Relaxed structures: Li5ScN2Te

In Li5ScN2Te, one Sc atom in 4 was replaced by Co, Ge or Hg. All runs used one cell of 36 atoms, in which the atoms and the lattice relaxed.

Co substituting for Sc in Li5ScN2Te (P4/mmm), 1 in 4, spin-polarized, relaxed in LDA (VASP):
{"group": "I4/mmm", "cell": {"a": 8.181, "c": 15.638}, "sites": [["Co", "2a", 0, 0, 0], ["Li", "4d", 0, 0.5, 0.25], ["Li", "4e", 0, 0, 0.2427], ["Li", "16n", 0, 0.2503, 0.3664], ["Li", "16n", 0, 0.2504, 0.1244], ["N", "4e", 0, 0, 0.119], ["N", "4e", 0, 0, 0.3654], ["N", "8g", 0, 0.5, 0.1318], ["Sc", "2b", 0, 0, 0.5], ["Sc", "4c", 0, 0.5, 0], ["Te", "8h", 0.2478, 0.2478, 0]]}

Ge substituting for Sc in Li5ScN2Te (P4/mmm), 1 in 4, relaxed in LDA (VASP):
{"group": "I4/mmm", "cell": {"a": 8.254, "c": 15.644}, "sites": [["Ge", "2a", 0, 0, 0], ["Li", "4d", 0, 0.5, 0.25], ["Li", "4e", 0, 0, 0.2426], ["Li", "16n", 0, 0.2495, 0.3664], ["Li", "16n", 0, 0.2558, 0.1263], ["N", "4e", 0, 0, 0.1196], ["N", "4e", 0, 0, 0.3646], ["N", "8g", 0, 0.5, 0.132], ["Sc", "2b", 0, 0, 0.5], ["Sc", "4c", 0, 0.5, 0], ["Te", "8h", 0.2481, 0.2481, 0.5]]}

Hg substituting for Sc in Li5ScN2Te (P4/mmm), 1 in 4, relaxed in LDA (VASP):
{"group": "I4/mmm", "cell": {"a": 8.27, "c": 15.903}, "sites": [["Hg", "2b", 0, 0, 0.5], ["Li", "4d", 0, 0.5, 0.25], ["Li", "4e", 0, 0, 0.2507], ["Li", "16n", 0, 0.248, 0.3716], ["Li", "16n", 0, 0.2496, 0.1317], ["N", "4e", 0, 0, 0.1321], ["N", "4e", 0, 0, 0.3644], ["N", "8g", 0, 0.5, 0.1309], ["Sc", "2a", 0, 0, 0], ["Sc", "4c", 0, 0.5, 0], ["Te", "8h", 0.2427, 0.2427, 0]]}
